Relaxed structures from a DFT study of one Sb atom on free-standing pristine monolayer GaS

They can include metastable forms and reference structures, such as a clean host or a free molecule. Learned potentials proposed many of the starting structures, and made any amorphous part.

A slab (Ga32S32Sb, net moment 1 μB), relaxed in r2SCAN+rVV10:
65
Lattice="14.3082 0 0 -7.1541 12.3913 0 0 0 19" pbc="T T F"
S 1.784 1.027 6.038
S 5.359 1.029 6.034
S 8.926 1.026 6.019
S -0.008 4.132 6.037
S 3.571 4.128 6.033
S 7.149 4.128 6.035
S 10.728 4.14 6.02
S -1.794 7.222 6.049
S 1.781 7.226 6.035
S 5.359 7.227 6.036
S 8.941 7.229 6.031
S -3.587 10.327 6.05
S -0.007 10.323 6.042
S 3.563 10.318 6.02
S 7.159 10.321 6.022
S 12.509 1.028 6.061
Ga 0.001 2.067 7.098
Ga 3.574 2.064 7.111
Ga 7.147 2.062 7.107
Ga 10.702 2.078 7.09
Ga -1.798 5.155 7.122
Ga 1.785 5.163 7.111
Ga 5.36 5.161 7.107
Ga 8.939 5.165 7.106
Ga -3.585 8.258 7.116
Ga -0.004 8.257 7.115
Ga 3.569 8.258 7.108
Ga 7.152 8.259 7.107
Ga 5.36 11.331 7.092
Ga -5.378 11.357 7.123
Ga -1.795 11.359 7.115
Ga 1.785 11.358 7.105
Ga 0.065 2.103 9.535
Ga 7.147 2.063 9.547
Ga 10.665 2.118 9.528
Ga 5.36 5.161 9.543
Ga 8.944 5.158 9.546
Ga 3.571 8.258 9.548
Ga 7.149 8.266 9.547
Ga 5.379 11.277 9.53
Ga 1.793 11.363 9.546
Ga 3.573 2.061 9.551
Ga -1.798 5.151 9.567
Ga 1.782 5.164 9.551
Ga -3.585 8.258 9.553
Ga -0.003 8.259 9.552
Ga -5.381 11.358 9.568
Ga -1.793 11.359 9.553
S 12.517 1.033 10.541
S 1.789 1.034 10.649
S 5.361 1.033 10.624
S 8.936 1.035 10.629
S 0 4.131 10.648
S 3.573 4.129 10.619
S 7.148 4.129 10.614
S -1.793 7.226 10.624
S 1.785 7.226 10.624
S 5.361 7.226 10.615
S 8.934 7.224 10.618
S -3.582 10.325 10.625
S 0.002 10.329 10.619
S 3.575 10.322 10.629
S 10.72 4.135 10.657
S 7.153 10.315 10.658
Sb 12.785 1.189 12.981

A slab (Ga32S32Sb, net moment 1 μB), relaxed in r2SCAN+rVV10:
65
Lattice="14.3082 0 0 -7.1541 12.3913 0 0 0 19" pbc="T T F"
S 1.786 1.033 5.597
S 5.365 1.031 5.591
S 8.94 1.031 5.591
S 12.519 1.033 5.597
S -0.002 4.13 5.596
S 3.575 4.133 5.591
S 7.153 4.131 5.593
S 10.731 4.133 5.591
S -1.79 7.229 5.597
S 1.787 7.229 5.597
S 5.362 7.229 5.591
S 8.943 7.229 5.591
S -3.579 10.327 5.596
S -0.002 10.326 5.597
S 3.576 10.327 5.596
S 7.153 10.327 5.597
Ga -0.002 2.066 6.671
Ga 3.578 2.067 6.663
Ga 7.153 2.065 6.665
Ga 10.728 2.067 6.663
Ga -1.79 5.163 6.669
Ga 1.787 5.163 6.669
Ga 5.363 5.164 6.665
Ga 8.942 5.164 6.665
Ga -3.579 8.262 6.668
Ga -0.002 8.261 6.67
Ga 3.576 8.262 6.668
Ga 7.153 8.259 6.663
Ga -5.367 11.359 6.671
Ga -1.791 11.359 6.669
Ga 1.787 11.359 6.669
Ga 5.364 11.359 6.671
Ga -0.002 2.067 9.11
Ga 3.579 2.068 9.101
Ga 7.152 2.065 9.104
Ga 10.726 2.068 9.101
Ga -1.79 5.163 9.108
Ga 1.787 5.163 9.108
Ga 5.364 5.164 9.104
Ga 8.941 5.164 9.104
Ga -3.579 8.262 9.108
Ga -0.002 8.261 9.108
Ga 3.576 8.262 9.108
Ga 7.153 8.257 9.101
Ga -5.366 11.358 9.11
Ga -1.791 11.359 9.108
Ga 1.788 11.359 9.108
Ga 5.363 11.358 9.11
S 1.791 1.036 10.179
S 5.364 1.034 10.178
S 8.941 1.034 10.178
S 12.514 1.036 10.179
S -0.002 4.131 10.184
S 3.577 4.13 10.178
S 7.152 4.131 10.176
S 10.728 4.13 10.178
S -1.791 7.228 10.181
S 1.788 7.228 10.181
S 5.365 7.228 10.178
S 8.94 7.228 10.178
S -3.579 10.326 10.184
S -0.002 10.327 10.181
S 3.576 10.326 10.184
S 7.152 10.321 10.179
Sb 0 -0.001 13.409

A slab (Ga32S32Sb, net moment 1 μB), relaxed in r2SCAN+rVV10:
65
Lattice="14.3082 0 0 -7.1541 12.3913 0 0 0 19" pbc="T T F"
S 1.786 1.033 5.558
S 5.364 1.032 5.555
S 8.941 1.032 5.554
S 12.519 1.033 5.558
S -0.002 4.13 5.558
S 3.576 4.131 5.553
S 7.153 4.131 5.557
S 10.729 4.131 5.553
S -1.79 7.229 5.554
S 1.787 7.229 5.554
S 5.364 7.228 5.557
S 8.941 7.228 5.557
S -3.578 10.326 5.554
S -0.002 10.326 5.556
S 3.575 10.326 5.554
S 7.153 10.325 5.553
Ga -0.002 2.065 6.634
Ga 3.576 2.066 6.627
Ga 7.153 2.065 6.629
Ga 10.729 2.066 6.627
Ga -1.792 5.164 6.627
Ga 1.788 5.164 6.627
Ga 5.363 5.163 6.63
Ga 8.942 5.163 6.63
Ga -3.578 8.261 6.629
Ga -0.002 8.261 6.628
Ga 3.575 8.261 6.628
Ga 7.153 8.262 6.63
Ga -5.368 11.358 6.627
Ga -1.79 11.359 6.628
Ga 1.787 11.359 6.628
Ga 5.364 11.357 6.627
Ga -0.002 2.065 9.073
Ga 3.578 2.066 9.066
Ga 7.153 2.065 9.067
Ga 10.727 2.066 9.066
Ga -1.792 5.165 9.065
Ga 1.789 5.165 9.065
Ga 5.363 5.163 9.069
Ga 8.942 5.163 9.069
Ga -3.578 8.261 9.067
Ga -0.002 8.261 9.067
Ga 3.575 8.261 9.067
Ga 7.153 8.262 9.069
Ga -5.367 11.356 9.065
Ga -1.79 11.359 9.067
Ga 1.787 11.359 9.067
Ga 5.364 11.356 9.065
S 1.79 1.031 10.14
S 5.364 1.033 10.141
S 8.941 1.033 10.141
S 12.515 1.031 10.14
S -0.002 4.134 10.139
S 3.574 4.13 10.143
S 7.153 4.13 10.141
S 10.731 4.13 10.143
S -1.79 7.228 10.141
S 1.787 7.228 10.141
S 5.364 7.229 10.141
S 8.941 7.229 10.141
S -3.579 10.326 10.141
S -0.002 10.326 10.14
S 3.576 10.326 10.141
S 7.153 10.327 10.142
Sb -0.005 2.079 13.447

A slab (Ga32S32Sb, net moment 1 μB), relaxed in r2SCAN+rVV10:
65
Lattice="14.3082 0 0 -7.1541 12.3913 0 0 0 19" pbc="T T F"
S 3.574 4.079 6.406
S 7.153 4.079 6.406
S -1.79 7.234 6.437
S 1.771 7.223 6.363
S 5.364 7.176 6.36
S 8.956 7.223 6.365
S 1.74 1.03 6.533
S 5.364 1.02 6.485
S 8.988 1.03 6.534
S -0.016 4.094 6.501
S 10.743 4.094 6.501
S -3.592 10.335 6.455
S 0.011 10.335 6.455
S 12.518 0.992 6.596
S 3.619 10.335 6.564
S 7.108 10.336 6.564
Ga 5.364 5.121 7.469
Ga -1.791 5.184 7.537
Ga 1.813 5.168 7.458
Ga 8.914 5.168 7.459
Ga 3.582 8.19 7.459
Ga 7.145 8.192 7.46
Ga -3.594 8.256 7.501
Ga 0.014 8.256 7.501
Ga -1.791 11.341 7.539
Ga 3.563 2.048 7.551
Ga 7.165 2.048 7.551
Ga -0.03 2.061 7.646
Ga 10.758 2.062 7.647
Ga -5.368 11.344 7.572
Ga 1.787 11.344 7.572
Ga 5.363 11.357 7.752
Ga 5.364 5.099 9.913
Ga 1.844 5.209 9.879
Ga 8.883 5.21 9.88
Ga 3.56 8.12 9.876
Ga 7.166 8.123 9.877
Ga -3.601 8.266 9.947
Ga 0.02 8.266 9.947
Ga 3.551 2.039 9.992
Ga 7.178 2.039 9.993
Ga -1.791 5.236 9.964
Ga -5.372 11.324 9.996
Ga -1.791 11.341 9.977
Ga 1.791 11.324 9.996
Ga 0.002 2.179 10.102
Ga 10.727 2.18 10.104
Ga 5.362 11.257 10.235
S 5.364 1.017 11.049
S 3.568 4.118 11.011
S 7.159 4.118 11.012
S 0.083 4.308 11.006
S 10.644 4.309 11.008
S 1.79 7.2 11.015
S 5.364 7.15 10.982
S 8.937 7.202 11.015
S -1.79 7.284 11.026
S 3.475 10.095 11.004
S 7.251 10.098 11.005
S 1.748 1.004 11.1
S 8.982 1.004 11.101
S -3.573 10.316 11.053
S -0.008 10.316 11.053
S 12.52 2.057 11.609
Sb 5.351 12.264 12.64

A slab (Ga32S32Sb, net moment 1 μB), relaxed in r2SCAN+rVV10:
65
Lattice="14.3082 0 0 -7.1541 12.3913 0 0 0 19" pbc="T T F"
S 5.328 1.007 6.407
S 3.574 4.129 6.409
S 7.152 4.133 6.43
S 1.747 7.21 6.409
S 5.365 7.227 6.431
S -0.049 10.298 6.45
S 8.938 1.018 6.484
S 10.723 4.086 6.53
S -1.821 7.191 6.475
S 8.921 7.217 6.491
S -3.625 10.318 6.475
S 3.562 10.331 6.483
S 7.112 10.344 6.531
S 12.531 1.041 6.623
S 1.691 1.063 6.693
S -0.023 4.032 6.695
Ga 3.599 2.091 7.529
Ga 7.11 2.061 7.475
Ga 1.822 5.17 7.53
Ga 5.358 5.159 7.503
Ga -0.028 8.23 7.529
Ga 3.55 8.227 7.477
Ga 1.736 11.328 7.52
Ga -1.829 11.352 7.529
Ga 10.7 2.032 7.63
Ga 8.927 5.144 7.556
Ga -1.828 5.16 7.613
Ga -3.597 8.251 7.555
Ga 7.128 8.258 7.556
Ga -5.388 11.328 7.613
Ga 5.321 11.351 7.629
Ga -0.091 2.013 7.909
Ga 3.676 2.103 9.942
Ga 7.081 2.075 9.9
Ga 1.87 5.229 9.943
Ga 5.377 5.17 9.949
Ga 3.548 8.195 9.902
Ga 1.696 11.304 9.944
Ga 8.946 5.139 9.994
Ga -1.806 5.174 10.033
Ga -0.028 8.227 9.974
Ga -3.593 8.254 9.995
Ga 7.132 8.279 9.994
Ga -5.364 11.34 10.032
Ga -1.832 11.354 9.974
Ga 10.693 1.972 10.081
Ga 5.264 11.375 10.081
Ga 0.076 2.108 10.443
S 5.388 1.027 11.048
S 8.782 0.989 11.004
S 7.142 4.111 11.028
S 3.611 4.15 11.049
S 5.342 7.229 11.029
S 1.792 7.25 11.048
S 3.46 10.211 11.008
S -0.062 10.29 11.041
S 2.022 1.007 11.07
S 10.725 4.094 11.098
S 0.093 4.343 11.069
S -1.818 7.235 11.086
S 8.92 7.218 11.057
S -3.585 10.299 11.087
S 7.119 10.342 11.096
Sb 11.669 0.548 12.228
S -0.637 1.695 12.593

A slab (Ga32S32Sb, net moment 1 μB), relaxed in r2SCAN+rVV10:
65
Lattice="14.3082 0 0 -7.1541 12.3913 0 0 0 19" pbc="T T F"
S 1.789 1.034 5.983
S 5.364 1.03 5.959
S 8.939 1.033 5.981
S 0 4.133 5.993
S 3.575 4.135 5.966
S 7.154 4.135 5.966
S 10.729 4.133 5.992
S -1.79 7.224 5.995
S 1.785 7.239 5.96
S 5.364 7.24 5.967
S 8.943 7.239 5.961
S -3.583 10.332 5.999
S 0.002 10.331 5.999
S 3.572 10.341 5.994
S 7.156 10.341 5.995
S 12.519 1.057 6.141
Ga 3.586 2.069 7.041
Ga 7.143 2.068 7.041
Ga 1.794 5.179 7.043
Ga 5.364 5.17 7.035
Ga 8.935 5.178 7.042
Ga 3.571 8.261 7.044
Ga 7.157 8.261 7.044
Ga 0.059 2.098 7.122
Ga 10.669 2.096 7.119
Ga -1.79 5.157 7.071
Ga -3.583 8.26 7.058
Ga 0.003 8.259 7.059
Ga 5.363 11.333 7.089
Ga -5.366 11.373 7.076
Ga -1.791 11.369 7.06
Ga 1.785 11.372 7.076
Ga 3.621 2.069 9.479
Ga 7.11 2.068 9.479
Ga -1.789 5.154 9.509
Ga 1.811 5.201 9.48
Ga 5.365 5.171 9.472
Ga 8.92 5.199 9.479
Ga 3.557 8.237 9.482
Ga 7.17 8.238 9.482
Ga -3.581 8.256 9.496
Ga 0 8.255 9.496
Ga 5.358 11.152 9.521
Ga -5.358 11.367 9.519
Ga -1.791 11.367 9.498
Ga 1.776 11.365 9.519
Ga 0.206 2.142 9.557
Ga 10.523 2.136 9.552
S 3.587 4.14 10.546
S 7.144 4.14 10.546
S 5.364 7.229 10.549
S 1.915 1.028 10.625
S 5.365 1.034 10.58
S 8.816 1.025 10.625
S 0.052 4.212 10.597
S 10.679 4.206 10.595
S -1.791 7.227 10.565
S 1.788 7.237 10.582
S 8.94 7.236 10.581
S -3.57 10.318 10.568
S -0.013 10.317 10.568
S 3.528 10.26 10.606
S 7.194 10.264 10.603
Sb 12.522 1.069 10.776
S 12.512 0.777 13.041

A slab (Ga32S32Sb, net moment 1 μB), relaxed in r2SCAN+rVV10:
65
Lattice="14.3082 0 0 -7.1541 12.3913 0 0 0 19" pbc="T T F"
Sb 12.436 0.98 6.668
S 1.711 7.344 6.931
S 3.659 3.949 6.969
S -0.156 3.988 7.117
S 8.768 0.971 7.31
S 8.863 7.163 7.324
S -3.624 10.23 7.326
S 7.11 10.224 7.344
S 1.82 0.944 7.388
S 5.289 0.963 7.394
S 7.079 4.067 7.357
S 10.637 4.115 7.37
S -1.831 7.147 7.39
S -0.063 10.245 7.387
S 3.531 10.305 7.359
Ga 1.765 5.107 7.546
S 5.243 7.138 7.466
Ga -0.04 1.931 8.342
Ga 10.634 1.951 8.299
Ga 7.071 2.012 8.446
Ga 3.536 2.088 8.42
Ga 5.207 5.009 8.419
Ga -1.816 5.06 8.398
Ga 8.84 5.115 8.433
Ga 0.03 8.136 8.391
Ga -3.653 8.179 8.418
Ga 3.381 8.163 8.414
Ga 7.094 8.169 8.44
Ga -5.396 11.251 8.42
Ga -1.86 11.278 8.43
Ga 1.719 11.332 8.416
Ga 5.346 11.256 8.444
S 2.287 5.557 9.626
Ga -0.046 2.022 10.803
Ga 10.636 1.994 10.752
Ga -1.811 5.072 10.841
Ga 1.727 11.329 10.85
Ga 7.1 2.01 10.877
Ga 3.516 2.087 10.898
Ga 5.218 5.008 10.881
Ga 8.855 5.107 10.861
Ga 0.032 8.141 10.876
Ga -3.657 8.188 10.855
Ga 3.388 8.19 10.881
Ga 7.089 8.188 10.867
Ga -5.414 11.262 10.854
Ga -1.863 11.279 10.853
Ga 5.313 11.312 10.876
Ga 1.758 5.113 11.702
S 5.242 7.141 11.827
S 1.725 0.963 11.877
S 5.293 0.958 11.91
S 8.891 0.984 11.94
S 12.454 1.004 11.865
S 10.673 4.056 11.862
S -1.833 7.148 11.871
S -3.637 10.242 11.95
S -0.059 10.253 11.887
S 3.518 10.298 11.918
S 7.092 10.258 11.939
S 7.092 4.069 11.952
S 8.872 7.163 11.958
S -0.159 3.985 12.11
S 3.646 3.96 12.319
S 1.707 7.339 12.332

A slab (Ga32S32Sb, net moment 1 μB), relaxed in r2SCAN+rVV10:
65
Lattice="14.3082 0 0 -7.1541 12.3913 0 0 0 19" pbc="T T F"
S 5.367 1.032 6.429
S 8.939 1.032 6.43
S 7.153 4.133 6.408
S -0.001 4.187 6.448
S 3.571 4.174 6.408
S 10.734 4.174 6.408
S 1.776 1.042 6.484
S 12.529 1.042 6.484
S -1.806 7.274 6.473
S 1.803 7.273 6.473
S -0.001 10.349 6.49
S -3.614 10.354 6.533
S 3.611 10.354 6.533
S 7.153 10.309 6.619
S 5.438 7.296 6.693
S 8.867 7.296 6.693
Ga -0.002 2.126 7.518
Ga 3.593 2.104 7.475
Ga 7.152 2.073 7.503
Ga 10.712 2.104 7.476
Ga 5.376 5.13 7.529
Ga 8.93 5.13 7.529
Ga -1.803 5.201 7.528
Ga 1.801 5.201 7.528
Ga -3.562 8.294 7.612
Ga -0.002 8.282 7.554
Ga 3.559 8.294 7.612
Ga -5.384 11.4 7.63
Ga -1.798 11.382 7.556
Ga 1.795 11.382 7.557
Ga 5.382 11.399 7.628
Ga 7.152 8.364 7.907
Ga 3.62 2.122 9.901
Ga 7.152 2.05 9.949
Ga 10.685 2.122 9.901
Ga -0.002 2.174 9.942
Ga 5.348 5.058 9.942
Ga 8.958 5.059 9.943
Ga -1.806 5.203 9.974
Ga 1.803 5.203 9.973
Ga -3.561 8.268 10.031
Ga -0.002 8.277 9.994
Ga 3.557 8.269 10.031
Ga -1.814 11.367 9.993
Ga 1.811 11.367 9.994
Ga -5.436 11.436 10.081
Ga 5.431 11.438 10.08
Ga 7.152 8.173 10.441
S 5.352 1.051 11.029
S 8.953 1.052 11.029
S 1.828 1.192 11.003
S 12.477 1.192 11.004
S 3.558 4.114 11.047
S 7.153 4.089 11.048
S 10.747 4.114 11.047
S -0.001 4.201 11.041
S 5.226 7.039 11.068
S 9.079 7.04 11.068
S -1.77 7.248 11.087
S 1.767 7.248 11.086
S -3.61 10.348 11.094
S 3.608 10.348 11.094
S -0.001 10.35 11.057
Sb 7.154 11.303 12.233
S 7.151 8.995 12.592

A slab (Ga32S32Sb, net moment 1 μB), relaxed in r2SCAN+rVV10:
65
Lattice="14.3082 0 0 -7.1541 12.3913 0 0 0 19" pbc="T T F"
S 9.074 7.103 5.776
S 7.337 10.22 5.829
S -3.404 10.274 5.776
S 1.79 1.1 5.903
S 5.308 7.193 5.903
S 5.4 1.027 5.979
S 10.798 4.02 6.044
S 3.585 4.125 5.952
S 7.176 4.103 5.979
S -1.708 7.181 5.976
S 0.128 10.323 6.044
S 9.005 0.996 6.085
S 0.022 4.078 6.063
S 1.844 7.234 6.063
S 12.573 0.931 6.168
S 3.692 10.33 6.168
Ga 7.253 8.072 6.821
Ga -5.153 11.367 6.821
Ga -3.541 8.239 6.928
Ga 3.588 2.068 7.024
Ga 8.994 5.129 7.012
Ga 5.368 5.152 7.024
Ga -1.734 11.331 7.012
Ga 7.178 2.051 7.077
Ga -1.76 5.137 7.098
Ga 1.823 5.143 7.085
Ga 0.036 8.248 7.098
Ga 5.631 11.204 7.053
Ga 0.044 2.024 7.174
Ga 10.769 2.003 7.21
Ga 3.635 8.243 7.174
Ga 1.861 11.356 7.21
Ga 7.082 8.076 9.235
Ga -5.242 11.512 9.235
Ga -3.627 8.289 9.381
Sb 6.63 10.628 9.432
Ga 3.564 2.101 9.47
Ga 7.135 2.075 9.509
Ga -1.81 5.18 9.528
Ga 1.784 5.165 9.518
Ga 5.328 5.156 9.47
Ga 8.92 5.215 9.452
Ga -0.026 8.27 9.528
Ga -1.846 11.352 9.452
Ga -0.035 2.038 9.636
Ga 10.695 2.089 9.649
Ga 3.583 8.304 9.636
Ga 1.749 11.377 9.648
S 5.332 1.029 10.531
S 7.14 4.16 10.531
S -1.863 7.27 10.537
S 8.881 7.31 10.475
S -3.679 10.338 10.475
S 1.83 1.019 10.568
S 3.572 4.133 10.585
S -0.006 4.163 10.603
S 10.667 4.22 10.592
S 1.756 7.217 10.603
S 5.398 7.198 10.568
S -0.111 10.336 10.592
S 8.88 1.068 10.675
S 12.437 1.345 10.965
S 3.265 10.241 10.965
Ga 5.212 11.448 11.394
S 6.197 10.879 13.224

A slab (Ga32S32Sb, net moment 1 μB), relaxed in r2SCAN+rVV10:
65
Lattice="14.3082 0 0 -7.1541 12.3913 0 0 0 19" pbc="T T F"
S 3.383 10.232 6.728
S 7.35 10.233 6.729
S 12.521 1.257 6.791
S 5.367 1.033 7.185
S 3.58 4.128 7.187
S 7.153 4.128 7.186
S -1.787 7.217 7.166
S 1.768 7.207 7.192
S 8.965 7.207 7.194
Ga 5.366 11.403 7.152
S 1.769 1.013 7.284
S 8.965 1.013 7.284
S 0.005 4.113 7.257
S 10.728 4.114 7.257
S 5.367 7.271 7.334
S -3.58 10.319 7.262
S 0.004 10.319 7.261
Ga -5.47 11.286 8.246
Ga 1.895 11.286 8.246
Ga -0.086 2.01 8.259
Ga 10.82 2.011 8.258
Ga 3.595 2.075 8.282
Ga 7.138 2.075 8.282
Ga 5.367 5.141 8.285
Ga -1.788 5.183 8.284
Ga 1.808 5.168 8.285
Ga 8.925 5.167 8.285
Ga -3.562 8.222 8.28
Ga -0.013 8.222 8.28
Ga 3.536 8.371 8.256
Ga 7.197 8.372 8.256
Ga -1.788 11.375 8.291
Sb 5.366 10.68 9.502
Ga -0.087 2.011 10.741
Ga 10.82 2.011 10.741
Ga 3.595 2.075 10.715
Ga 7.138 2.075 10.716
Ga 5.367 5.141 10.713
Ga -1.788 5.183 10.715
Ga 1.808 5.169 10.713
Ga 8.925 5.168 10.713
Ga -3.562 8.222 10.719
Ga -0.012 8.222 10.719
Ga 3.538 8.375 10.74
Ga 7.196 8.374 10.741
Ga -1.788 11.375 10.707
Ga -5.47 11.286 10.754
Ga 1.896 11.286 10.753
S 1.769 1.014 11.715
S 8.964 1.014 11.714
S 0.006 4.115 11.741
S 10.727 4.114 11.741
S 5.367 7.272 11.663
S -3.579 10.319 11.737
S 0.004 10.319 11.736
S 5.367 1.034 11.812
S 3.58 4.128 11.811
S 7.153 4.128 11.812
S -1.787 7.218 11.832
S 1.77 7.209 11.804
S 8.964 7.209 11.804
Ga 5.368 11.405 11.85
S 12.521 1.259 12.21
S 3.383 10.233 12.271
S 7.351 10.233 12.272

A slab (Ga32S32Sb, net moment 1 μB), relaxed in r2SCAN+rVV10:
65
Lattice="14.3082 0 0 -7.1541 12.3913 0 0 0 19" pbc="T T F"
S 12.504 1.247 6.727
S 7.332 10.203 6.73
S 3.384 10.213 6.792
S 5.368 1.034 7.186
S 3.581 4.128 7.186
S 7.154 4.128 7.185
S 0.008 4.159 7.192
S -1.779 7.232 7.165
S -3.548 10.316 7.192
Ga 5.328 11.336 7.153
S 1.751 1.008 7.334
S 8.971 1.022 7.285
S 10.738 4.13 7.261
S 1.806 7.232 7.257
S 8.947 7.235 7.262
S 5.372 7.254 7.285
S 0.012 10.337 7.257
Ga 10.849 2.01 8.246
Ga 7.164 8.388 8.247
Ga -0.116 2.046 8.253
Ga 3.596 2.074 8.285
Ga 7.139 2.073 8.282
Ga 1.795 5.144 8.284
Ga 5.367 5.141 8.282
Ga -1.762 5.193 8.279
Ga 8.929 5.154 8.291
Ga -0.017 8.249 8.283
Ga -3.536 8.266 8.279
Ga 3.581 8.363 8.259
Ga -5.439 11.264 8.256
Ga 1.881 11.308 8.258
Ga -1.802 11.371 8.284
Sb 5.947 11.7 9.503
Ga -0.119 2.037 10.739
Ga 3.595 2.074 10.712
Ga 7.138 2.073 10.716
Ga 1.792 5.142 10.712
Ga 5.366 5.14 10.716
Ga -1.762 5.192 10.718
Ga 8.928 5.154 10.707
Ga -0.018 8.249 10.714
Ga -3.537 8.266 10.718
Ga 3.579 8.361 10.742
Ga -5.445 11.265 10.741
Ga 1.88 11.308 10.741
Ga -1.803 11.371 10.713
Ga 10.847 2.009 10.755
Ga 7.163 8.387 10.754
S 1.751 1.008 11.664
S 8.97 1.022 11.715
S 10.738 4.131 11.737
S 1.804 7.229 11.741
S 8.947 7.234 11.736
S 5.371 7.252 11.715
S 0.011 10.336 11.74
S 5.367 1.034 11.811
S 3.579 4.127 11.811
S 7.154 4.128 11.812
S 0.006 4.153 11.801
S -1.779 7.231 11.831
S -3.551 10.316 11.803
Ga 5.327 11.331 11.852
S 3.38 10.211 12.21
S 12.503 1.246 12.273
S 7.333 10.201 12.273

A slab (Ga32S32Sb, net moment 1 μB), relaxed in r2SCAN+rVV10:
65
Lattice="14.3082 0 0 -7.1541 12.3913 0 0 0 19" pbc="T T F"
S 7.385 10.464 5.909
S 1.842 1.254 6.365
S -3.364 10.273 6.363
S 5.424 1.074 6.585
S 12.536 1.093 6.566
S 0.023 4.188 6.639
S -1.731 7.229 6.638
S 9.003 7.217 6.554
S 8.985 1.035 6.714
S 3.653 4.244 6.667
S 7.171 4.176 6.713
S 5.388 7.3 6.705
S 0.13 10.346 6.666
S 3.641 10.319 6.704
S 10.726 4.132 6.752
S 1.888 7.293 6.771
Ga -5.172 11.477 7.184
Ga 7.261 8.549 7.275
Ga 5.662 11.307 7.27
Ga 0.042 2.088 7.634
Ga 3.606 2.122 7.611
Ga -3.543 8.294 7.628
Ga -1.731 11.366 7.61
Ga 7.173 2.083 7.738
Ga -1.758 5.187 7.746
Ga 1.819 5.191 7.745
Ga 0.034 8.284 7.745
Ga 10.774 2.041 7.792
Ga 5.418 5.244 7.811
Ga 8.939 5.223 7.787
Ga 1.876 11.375 7.812
Ga 3.672 8.322 7.911
Sb 6.687 10.071 9.456
Ga -5.33 11.388 9.606
Ga 3.527 2.029 10.045
Ga -1.852 11.346 10.044
Ga -0.047 1.991 10.095
Ga -3.675 8.271 10.088
Ga 10.725 1.996 10.237
Ga 7.123 2.056 10.17
Ga 1.746 5.129 10.169
Ga -1.815 5.157 10.173
Ga 8.87 5.208 10.232
Ga -0.059 8.255 10.169
Ga 5.33 5.173 10.257
Ga 1.771 11.337 10.259
Ga 3.571 8.267 10.394
S 1.742 0.871 10.999
S -3.748 10.38 10.997
S 5.3 1.003 11.151
S 3.52 4.04 11.206
S -0.035 4.06 11.202
S 10.692 4.12 11.219
S -1.878 7.247 11.199
S -0.115 10.335 11.206
S 8.895 1.03 11.284
S 7.121 4.104 11.281
S 1.689 7.18 11.262
S 12.528 1.082 11.409
S 8.973 7.23 11.398
Ga 6.987 8.46 11.538
Ga 5.445 11.138 11.538
S 5.148 7.043 11.618
S 3.301 10.245 11.618
S 6.674 10.061 13.091

A slab (Ga32S32Sb, net moment 1 μB), relaxed in r2SCAN+rVV10:
65
Lattice="14.3082 0 0 -7.1541 12.3913 0 0 0 19" pbc="T T F"
S 3.58 4.13 6.326
S 7.148 4.13 6.326
S 5.364 7.241 6.313
S 1.789 7.266 6.31
S 8.939 7.265 6.31
S 1.773 1.039 6.394
S 5.364 1.036 6.359
S 8.955 1.039 6.393
S 0.001 4.123 6.389
S 10.727 4.123 6.388
S -1.79 7.245 6.357
S -3.593 10.346 6.374
S 0.013 10.346 6.374
S 12.518 1.036 6.64
S 3.652 10.403 6.609
S 7.076 10.403 6.609
Ga 3.578 2.076 7.43
Ga 7.15 2.076 7.43
Ga -1.79 5.181 7.429
Ga 1.809 5.199 7.386
Ga 5.364 5.175 7.399
Ga 8.919 5.198 7.386
Ga 3.585 8.233 7.435
Ga 7.143 8.233 7.435
Ga -3.589 8.272 7.429
Ga 0.009 8.272 7.429
Ga -1.79 11.367 7.442
Ga -5.339 11.39 7.508
Ga 1.758 11.389 7.508
Ga 0.055 2.104 7.552
Ga 10.673 2.104 7.551
Ga 5.364 11.442 7.853
Ga 1.831 5.221 9.813
Ga 5.364 5.166 9.842
Ga 8.898 5.22 9.814
Ga 3.556 8.178 9.849
Ga 7.172 8.177 9.849
Ga 3.602 2.069 9.869
Ga 7.125 2.068 9.869
Ga -1.79 5.193 9.853
Ga -3.585 8.261 9.872
Ga 0.005 8.261 9.872
Ga -5.31 11.357 9.931
Ga -1.79 11.359 9.883
Ga 1.729 11.357 9.931
Ga 0.181 2.109 9.995
Ga 10.547 2.107 9.994
Ga 5.364 11.245 10.402
S 3.579 4.145 10.914
S 7.15 4.145 10.914
S 0.07 4.261 10.916
S 10.659 4.258 10.916
S -1.79 7.238 10.935
S 5.364 7.207 10.948
S 1.912 1.013 11.046
S 5.364 1.038 10.953
S 8.815 1.013 11.045
S 1.78 7.219 10.954
S 8.948 7.217 10.953
S 3.414 10.16 10.998
S 7.315 10.159 10.998
S -3.54 10.306 10.978
S -0.041 10.306 10.978
Sb 12.518 1.641 11.626
S 5.368 11.972 12.69
